Relaxed structures: amorphous Sb20Ge18Te62

A learned potential made each cell by melting and quenching, and DFT then relaxed it at 0 K.

A cell of the glass, with its volume free (18 Ge, 20 Sb and 62 Te atoms), relaxed in r2SCAN+rVV10:
100
Lattice="15.0154 0 0 0 15.0154 0 0 0 15.0154" pbc="T T T"
Te 12.088 14.778 0.037
Te 1.181 4.84 0.065
Te 4.004 13.33 0.212
Te 0.865 0.976 0.345
Sb 7.892 5.919 0.29
Sb 1.703 7.658 0.326
Te 0.114 11.678 0.398
Te 13.343 4.494 0.515
Ge 12.567 12.334 0.748
Te 4.786 2.635 0.787
Sb 7.309 10.213 0.946
Te 10.324 4.732 1.602
Ge 1.678 13.752 1.56
Sb 12.414 6.83 1.795
Te 8.32 1.778 1.904
Ge 5.894 4.724 2.019
Te 4.585 10.12 1.956
Sb 2.24 2.515 2.255
Te 8.095 12.509 2.347
Sb 5.449 14.47 2.631
Te 0.246 8.012 2.729
Te 7.942 7.614 2.901
Te 3.811 6.06 3.015
Te 10.787 9.641 3.331
Te 12.582 11.805 3.328
Te 13.084 15.009 3.326
Ge 4.522 12.132 3.744
Sb 9.789 0.266 3.927
Te 14.475 2.421 3.858
Te 2.909 0.248 3.96
Ge 0.314 5.612 4.13
Sb 5.106 8.281 4.235
Te 1.947 11.87 4.164
Te 6.873 3.731 4.345
Te 12.664 6.011 4.514
Ge 8.525 10.709 4.467
Sb 8.668 5.849 4.999
Te 6.961 0.324 5.219
Te 2.491 9.427 5.441
Te 10.652 2.446 5.495
Ge 11.2 8.154 5.889
Te 9.797 12.607 5.972
Te 13.483 14.079 6.035
Ge 0.533 1.236 6.095
Te 2.925 2.859 6.103
Te 5.41 11.266 6.072
Ge 5.217 4.79 6.493
Te 13.18 9.985 6.55
Ge 7.258 13.088 6.475
Te 1.157 6.633 6.573
Te 6.803 7.071 6.759
Sb 11.927 0.948 7.513
Sb 4.556 0.912 7.716
Te 14.082 2.798 7.874
Te 9.257 9.425 7.929
Te 6.782 3.052 7.999
Te 2.566 13.665 8.038
Te 12.005 6.308 8.221
Ge 11.392 10.907 8.428
Sb 1.742 4.51 8.451
Sb 14.121 8.143 8.648
Te 4.072 6.116 8.939
Te 6.595 13.586 8.961
Te 14.081 13.161 9.105
Te 8.96 14.991 9.14
Sb 0.9 0.245 9.741
Te 1.773 10.015 9.695
Ge 10.453 12.889 9.742
Te 8.273 5.786 9.752
Sb 10.358 7.794 10.224
Te 3.619 1.991 10.252
Te 5.671 9.202 10.269
Sb 5.637 4.186 10.358
Te 12.594 9.797 10.584
Sb 13.12 4.088 10.712
Sb 3.514 12.005 10.7
Te 10.813 2.241 10.935
Te 0.56 5.965 10.929
Te 8.931 11.364 11.17
Ge 3.307 8.236 11.368
Te 12.314 13.708 11.383
Ge 9.534 4.413 11.585
Te 6.046 0.198 12.091
Te 1.711 13.836 12.136
Te 14.56 2.318 12.375
Ge 1.717 3.933 12.408
Te 11.543 5.901 12.465
Sb 0.292 10.737 12.536
Ge 6.578 8.603 12.639
Ge 10.264 12.81 13.009
Te 9.06 8.03 13.217
Te 3.037 10.38 13.234
Te 7.758 3.592 13.38
Ge 3.624 0.473 13.541
Te 6.377 11.121 13.494
Te 14.479 8.241 13.648
Te 5.091 6.811 13.7
Te 7.957 14.281 13.946
Sb 9.675 1.544 14.44
Te 10.942 10.731 14.535

A cell of the glass, with its volume free (18 Ge, 20 Sb and 62 Te atoms), relaxed in r2SCAN+rVV10:
100
Lattice="15.0357 0 0 0 15.0357 0 0 0 15.0357" pbc="T T T"
Te 14.695 6.725 0.059
Te 11.801 6.894 0.144
Te 9.93 11.647 0.142
Te 3.061 1.184 0.367
Te 1.604 10.082 0.546
Te 3.277 5.432 0.569
Sb 2.567 13.385 0.629
Te 5.576 8.372 1.291
Sb 8.608 2.613 1.831
Te 13.556 11.272 1.836
Te 10.843 14.675 1.832
Te 6.377 4.415 1.857
Sb 11.232 9.675 2.129
Te 6.753 10.795 2.19
Te 14.585 5.023 2.716
Te 14.907 14.817 2.716
Sb 12.407 1.884 3.129
Sb 2.059 6.354 3.146
Te 2.589 10.38 3.192
Te 10.57 4.125 3.413
Te 3.992 14.14 3.458
Ge 12.527 13.407 3.623
Te 9.035 7.23 3.669
Te 3.334 2.262 3.958
Ge 6.839 5.867 3.986
Ge 14.942 9.218 4.141
Te 7.83 13.774 4.076
Te 5.024 7.824 4.226
Ge 7.908 9.565 4.217
Te 7.234 1.418 4.263
Te 12.453 7.84 4.445
Te 10.144 11.138 4.402
Sb 1.608 12.818 4.604
Ge 0.986 1.312 4.659
Te 14.354 3.316 5.07
Te 2.934 4.659 5.243
Te 11.749 0.573 5.6
Ge 5.509 13.196 5.575
Te 14.156 11.206 5.875
Sb 9.558 2.639 5.985
Te 1.4 7.689 5.951
Te 6.912 4.351 6.116
Te 3.379 11.217 6.257
Ge 11.678 9.596 6.392
Ge 7.417 9.696 6.694
Sb 13.952 6.373 6.75
Te 0.69 14.855 6.803
Te 4.851 0.426 6.916
Sb 9.477 13.543 6.922
Te 5.232 8.295 7.219
Te 11.17 4.835 7.463
Ge 0.498 9.844 7.796
Te 9.318 8.43 7.854
Te 7.108 11.991 7.922
Te 8.911 0.871 8.337
Sb 2.851 13.342 8.419
Sb 7.094 6.348 8.48
Te 0.285 4.455 8.644
Te 11.698 12.694 8.643
Sb 12.795 2.919 8.735
Te 13.31 8.354 8.708
Te 4.363 4.952 9.125
Ge 5.48 0.774 9.456
Te 0.389 12.028 9.566
Te 8.38 3.926 9.971
Te 2.276 7.855 10.079
Ge 5.937 3.128 10.173
Te 2.951 0.645 10.305
Te 4.233 11.312 10.422
Te 14.386 0.378 10.488
Sb 0.081 6.11 10.937
Te 6.744 14.118 10.902
Te 10.579 6.881 10.976
Ge 10.915 12.356 11.042
Te 6.44 7.92 11.056
Te 11.905 3.604 11.347
Te 8.793 10.842 11.342
Ge 4.162 6.331 11.525
Sb 1.81 10.457 11.537
Ge 4.15 13.678 12.039
Ge 12.621 1.234 12.129
Te 1.665 4.03 12.063
Te 13.028 11.444 12.206
Sb 8.308 6.038 12.487
Te 10.567 14.585 12.608
Ge 0.988 0.897 12.693
Sb 12.26 8.352 12.737
Sb 8.246 1.926 12.837
Te 5.602 3.329 12.814
Te 1.202 13.216 13.155
Ge 10.014 9.716 13.367
Ge 4.892 0.75 13.539
Sb 4.008 9.709 14.234
Te 9.852 3.716 14.291
Te 13.803 1.351 14.41
Te 5.079 12.326 14.574
Te 8.762 7.875 14.722
Sb 12.353 13.159 14.677
Sb 0.89 4.142 14.831
Te 7.132 0.42 15.025

A cell of the glass, with its volume free (18 Ge, 20 Sb and 62 Te atoms), relaxed in r2SCAN+rVV10:
100
Lattice="15.0093 0 0 0 15.0093 0 0 0 15.0093" pbc="T T T"
Ge 8.777 0.129 0.018
Te 14.928 2.108 0.092
Te 2.625 6.743 0.465
Sb 11.378 7.226 0.702
Te 4.287 0.812 0.924
Te 6.446 8.211 0.925
Te 0.661 13.249 0.91
Te 11.375 14.616 0.896
Te 11.133 2.824 1.309
Te 11.901 11.97 1.763
Sb 2.764 3.544 2.059
Te 2.448 9.745 2.117
Te 7.562 0.896 2.325
Te 5.448 4.33 2.287
Te 14.194 5.837 2.317
Ge 4.615 6.845 2.293
Ge 5.379 10.877 2.437
Te 9.237 5.126 2.649
Te 8.064 11.783 2.643
Ge 1.914 12.131 3.012
Sb 13.452 2.583 3.095
Te 11.296 8.682 3.155
Sb 14.105 8.493 3.427
Te 4.216 13.292 3.473
Te 13.476 14.779 3.635
Ge 9.558 2.61 3.668
Te 1.596 5.557 3.927
Te 2.549 1.502 4.119
Ge 7.345 13.944 4.205
Te 7.904 7.082 4.258
Ge 3.399 8.164 4.267
Te 5.656 9.74 4.94
Sb 11.664 5.884 4.964
Ge 0.643 11.933 5.215
Te 13.112 11.413 5.281
Te 9.708 14.497 5.447
Te 11.859 3.069 5.469
Te 0.494 2.777 5.624
Ge 14.482 0.316 6.001
Te 4.047 5.397 5.951
Te 14.027 7.286 6.047
Te 7.767 3.263 6.067
Ge 6.692 5.648 6.066
Ge 3.917 11.563 6.085
Te 1.758 9.849 6.264
Te 9.978 10.069 6.341
Sb 4.773 2.407 6.423
Te 1.53 13.845 6.733
Te 5.859 14.569 6.998
Sb 11.441 12.78 7.368
Te 10.468 6.095 7.583
Ge 8.414 0.224 7.757
Te 12.816 0.265 7.989
Sb 12.041 8.638 8.107
Te 2.402 1.671 8.322
Te 7.026 6.988 8.338
Te 5.073 10.736 8.416
Te 2.355 6.081 8.665
Sb 8.396 10.316 8.671
Te 13.715 11.189 8.677
Te 5.548 3.321 9.134
Te 14.091 3.579 9.141
Te 9.02 13.052 9.465
Sb 4.902 0.499 9.703
Sb 4.589 8.041 9.869
Te 9.723 2.793 10.005
Ge 2.994 3.749 10.068
Sb 11.831 5.002 10.085
Te 3.855 12.45 10.238
Te 10.361 9.231 10.483
Te 13.431 7.501 10.612
Ge 0.974 6.925 10.761
Sb 7.801 4.779 10.925
Te 2.02 9.289 11.193
Sb 13.94 10.747 11.447
Te 12.497 0.455 11.59
Te 6.582 9.441 11.774
Sb 14.508 2.624 11.901
Te 0.621 13.01 11.877
Te 9.543 6.733 12.059
Sb 6.082 12.325 12.123
Te 6.935 0.492 12.151
Te 2.751 0.674 12.263
Te 4.948 6.13 12.259
Te 11.588 12.21 12.564
Sb 10.314 2.24 12.777
Te 0.698 5.415 12.886
Te 12.399 4.205 13.022
Sb 4.927 2.115 13.435
Te 8.45 4.459 13.726
Ge 3.164 4.707 13.797
Sb 4.606 8.58 13.801
Ge 13.243 14.075 13.77
Sb 1.609 11.295 13.925
Te 4.323 12.049 14.366
Te 13.577 8.753 14.629
Ge 11.685 10.58 14.612
Te 9.535 9.16 14.669
Ge 1.903 0.467 14.823
Te 8.007 12.56 14.97

A cell of the glass, with its volume free (18 Ge, 20 Sb and 62 Te atoms), relaxed in r2SCAN+rVV10:
100
Lattice="15.0437 0 0 0 15.0437 0 0 0 15.0437" pbc="T T T"
Te 13.319 7.617 0.295
Te 3.277 11.296 0.288
Te 8.038 0.159 0.531
Sb 9.366 12.69 0.701
Sb 1.621 2.148 0.799
Sb 1.204 9.344 0.763
Te 0.756 14.551 0.996
Te 4.444 2.183 1.238
Ge 4.571 4.973 1.458
Ge 9.933 1.866 1.571
Te 6.865 8.315 1.734
Te 12.048 13.833 1.673
Sb 14.004 5.414 1.96
Te 7.889 3.584 2.269
Sb 9.28 6.376 2.415
Te 14.148 11.118 2.727
Sb 2.164 12.715 2.815
Te 11.105 8.811 2.935
Sb 5.809 11.365 2.89
Te 4.707 13.957 3.327
Te 8.527 12.158 3.433
Te 0.947 2.979 3.476
Te 11.604 4.834 3.451
Te 13.429 1.604 3.636
Te 2.927 9.623 3.616
Te 3.14 5.519 3.659
Ge 8.47 9.343 3.912
Te 10.441 0.486 4.384
Ge 0.454 9.648 4.419
Sb 7.628 1.607 4.551
Te 14.817 7.161 4.651
Te 5.579 6.317 4.797
Sb 13.538 13 4.934
Te 4.595 2.449 4.979
Sb 11.843 7.236 5.152
Te 1.105 14.354 5.186
Te 6.339 10.353 5.571
Ge 13.47 2.115 6.22
Te 8.873 7.499 6.215
Ge 4.346 8.554 6.165
Te 10.821 11.666 6.199
Sb 4.441 0.068 6.588
Te 8.148 3.437 6.671
Te 14.703 10.907 6.692
Te 7.179 14.363 6.723
Sb 5.453 4.322 6.946
Ge 10.409 14.313 6.858
Te 0.707 3.065 7.094
Te 11.899 4.056 7.169
Te 3.81 11.569 7.334
Ge 1.594 12.79 7.267
Te 13.072 14.858 7.5
Te 2.02 6.609 8.094
Te 5.809 7.991 8.478
Te 12.356 8.21 8.462
Ge 9.659 7.771 8.646
Ge 11.441 10.767 8.596
Ge 13.966 4.055 8.76
Sb 7.445 1.175 9.057
Te 4.654 1.513 9.064
Te 1.528 14.358 9.37
Ge 10.425 14.17 9.46
Te 8.832 5.621 9.905
Ge 0.189 5.957 9.856
Te 9.237 10.077 9.875
Te 13.558 11.613 9.921
Sb 4.057 13.111 10.055
Te 10.649 1.719 10.157
Sb 3.615 7.673 10.176
Te 7.993 13.753 10.716
Te 13.598 2.51 10.883
Te 4.841 5.113 10.928
Ge 12.266 13.591 11.1
Te 2.732 10.923 11.247
Te 0.998 4.035 11.482
Sb 12.374 8.533 11.461
Te 0.12 8.122 11.563
Te 12.058 5.739 11.741
Ge 7.049 6.38 11.726
Te 7.302 2.565 11.913
Te 6.465 8.92 11.975
Te 2.838 1.553 12.461
Sb 9.267 0.607 12.631
Te 13.984 14.773 12.767
Te 10.842 12.324 12.94
Te 4.414 14.328 12.877
Ge 14.287 5.802 13.316
Sb 1.82 12.698 13.298
Sb 4.801 3.375 13.463
Te 14.537 10.785 13.729
Te 10.711 3.021 14.214
Te 7.432 5.657 14.189
Te 3.207 7.922 14.333
Te 10.055 9.112 14.286
Ge 7.461 9.386 14.408
Ge 12.953 12.959 14.402
Te 6.801 11.892 14.466
Sb 10.201 6.283 14.64
Te 2.469 5.257 14.734
Te 13.429 3.358 14.889

A cell of the glass, with its volume free (18 Ge, 20 Sb and 62 Te atoms), relaxed in r2SCAN+rVV10:
100
Lattice="14.9983 0 0 0 14.9983 0 0 0 14.9983" pbc="T T T"
Sb 6.298 2.435 0.104
Te 3.459 2.279 0.438
Sb 14.879 4.718 0.559
Te 10.61 1.912 0.813
Sb 3.512 12.38 0.831
Sb 14.623 13.628 0.911
Ge 8.405 6.364 1.101
Te 10.299 12.718 1.212
Te 6.617 14.989 1.404
Ge 4.809 7.547 1.746
Te 1.303 6.838 1.766
Ge 12.962 1.773 1.878
Te 7.292 8.552 2.145
Te 13.277 9.616 2.118
Te 6.91 4.308 2.19
Te 1.456 11.04 2.38
Te 10.501 5.659 2.635
Te 13.898 3.891 3.117
Ge 11.822 7.776 3.318
Te 2.298 14.916 3.433
Te 5.523 11.982 3.483
Sb 11.734 11.736 3.579
Te 12.919 14.963 3.758
Te 3.129 3.811 4.06
Te 6.102 1.103 4.25
Te 9.661 2.251 4.246
Ge 3.351 10.709 4.164
Te 3.813 8.162 4.331
Te 10.025 9.463 4.386
Te 9.025 13.14 4.45
Ge 0.571 13.161 4.698
Te 7.029 5.646 5.021
Sb 0.007 9.279 5.026
Ge 4.371 14.062 5.083
Ge 1.442 1.881 5.33
Te 13.41 6.94 5.254
Ge 6.485 9.684 5.654
Sb 11.971 2.052 5.943
Ge 5.03 3.171 5.928
Ge 8.27 0.275 5.995
Ge 8.741 3.913 6.049
Sb 1.942 5.661 5.964
Te 2.403 11.848 6.306
Te 13.271 11.061 6.418
Ge 8.098 11.549 6.39
Te 14.651 14.79 6.797
Te 7.949 7.611 6.902
Sb 11.38 9.028 6.943
Te 10.921 4.8 7.092
Te 3.414 1.196 7.224
Te 0.199 3.936 7.492
Te 1.285 8.451 7.502
Te 6.568 13.447 7.46
Te 10.847 0.049 7.68
Te 4.13 5.347 7.828
Te 7.437 2.524 7.891
Te 5.2 10.141 8.009
Te 9.841 11.029 8.339
Sb 5.875 7.587 8.915
Te 13.988 8.176 9.031
Sb 0.749 13.552 9.059
Sb 2.264 2.971 9.232
Te 7.082 4.707 9.623
Ge 10.046 1.554 9.762
Ge 8.008 12.803 9.839
Sb 10.19 4.453 10.11
Te 4.044 13.698 10.188
Te 12.925 3.671 10.433
Te 2.898 7.887 10.533
Te 13.537 12.457 10.476
Te 10.912 7.425 10.729
Te 7.787 0.357 10.783
Te 0.84 0.873 10.758
Ge 14.65 10.112 10.772
Te 2.258 10.534 10.81
Te 5.836 11.859 11.252
Te 4.752 2.357 11.487
Te 11.646 0.354 11.708
Sb 13.388 6.429 11.775
Te 9.587 11.834 12.225
Te 1.298 4.839 12.43
Sb 3.392 0.071 12.603
Te 7.181 8.564 12.636
Te 9.184 3.532 12.727
Ge 2.663 7.072 13.017
Te 13.656 9.172 12.955
Sb 9.307 14.514 13.092
Ge 3.56 3.776 13.303
Sb 11.856 2.847 13.365
Te 5.02 5.925 13.527
Sb 9.363 6.9 13.451
Te 1.34 12.617 13.842
Te 5.837 13.586 13.868
Te 12.406 5.835 14.464
Sb 8.201 10.594 14.501
Te 12.462 12.459 14.473
Sb 1.462 8.891 14.749
Te 14.614 1.297 14.868
Te 10.499 9.026 14.97
Te 4.292 9.697 14.975

A cell of the glass, with its volume free (18 Ge, 20 Sb and 62 Te atoms), relaxed in r2SCAN+rVV10:
100
Lattice="15.1539 0 0 0 15.1539 0 0 0 15.1539" pbc="T T T"
Ge 11.882 1.197 0.285
Ge 14.285 14.196 0.563
Ge 11.239 5.106 0.818
Te 6.432 13.343 0.848
Sb 11.264 11.957 0.883
Te 3.738 14.987 1.087
Te 12.986 9.072 1.233
Sb 7.792 2.508 1.305
Ge 5.046 11.142 1.259
Te 9.865 14.477 1.376
Sb 4.287 4.346 1.616
Sb 15.033 5.571 1.575
Te 9.235 6.813 1.593
Te 1.062 0.65 1.834
Te 2.079 7.969 2.145
Te 6.181 9.059 2.254
Te 12.491 1.868 2.856
Te 5.079 2.024 2.957
Te 3.185 11.691 3.033
Te 13.518 13.064 2.959
Te 9.738 10.943 3.11
Sb 11.1 8.27 3.238
Sb 14.588 10.432 3.226
Te 1.456 3.911 3.32
Te 8.965 3.887 3.483
Te 13.399 6.183 3.787
Ge 4.083 9.189 3.987
Sb 10.86 15.041 3.974
Ge 2.699 6.149 4.075
Te 5.299 6.201 4.556
Te 8.552 1.408 4.689
Te 7.123 13.104 4.973
Ge 7.899 9.207 5.095
Sb 13.702 3.646 5.322
Ge 11.201 11.807 5.317
Te 2.642 15.048 5.543
Te 13.148 9.907 5.574
Sb 4.297 12.599 5.841
Te 8.563 6.721 5.964
Te 1.692 7.516 6.071
Te 5.809 3.523 6.209
Sb 0.318 13.531 6.315
Te 13.693 0.762 6.562
Te 5.633 9.728 6.553
Te 11.256 3.855 6.762
Te 1.882 10.877 6.842
Te 3.084 3.61 7.013
Te 9.574 10.323 6.994
Sb 4.28 7.304 7.354
Te 6.296 0.986 7.543
Te 0.016 4.637 7.629
Sb 8.039 12.631 7.582
Te 10.387 14.245 7.9
Sb 3.595 0.744 8.375
Sb 7.768 3.644 8.582
Te 7.43 6.654 8.569
Sb 0.048 1.874 8.663
Te 4.734 13.164 8.793
Te 11.425 7.849 8.97
Te 0.294 13.727 9.121
Sb 12.495 4.566 9.247
Ge 3.841 4.681 9.534
Sb 2.317 11.678 9.487
Te 0.014 8.939 9.574
Te 11.442 12.219 9.628
Te 3.899 8.69 10.069
Ge 9.481 6.79 10.345
Te 13.13 2.068 10.537
Te 8.811 0.087 10.597
Te 10.014 4.254 10.771
Te 7.485 10.04 10.833
Te 1.552 5.019 10.857
Te 4.219 2.355 10.963
Ge 1.74 7.593 11.038
Ge 13.06 8.344 10.959
Sb 6.855 3.404 11.365
Te 5.963 6.149 11.447
Ge 10.131 13.218 11.629
Ge 14.13 12.389 12.211
Te 13.346 6.131 12.322
Te 4.124 13.366 12.257
Te 12.246 10.397 12.373
Sb 8.218 7.811 12.5
Ge 8.344 11.74 12.612
Te 0.826 0.465 12.839
Te 7.759 0.464 13.239
Te 12.072 13.914 13.287
Ge 6.537 13.328 13.372
Te 1.208 7.893 13.605
Te 11.219 6.971 13.953
Te 4.027 10.323 14.167
Ge 2.385 13.889 14.172
Te 3.068 3.535 14.355
Te 10.028 3.062 14.572
Te 9.005 10.461 14.736
Te 0.433 12.006 14.689
Ge 0.932 2.156 14.818
Te 13.844 3.476 14.958
Sb 3.724 7.641 14.96
Te 6.582 4.645 15.077
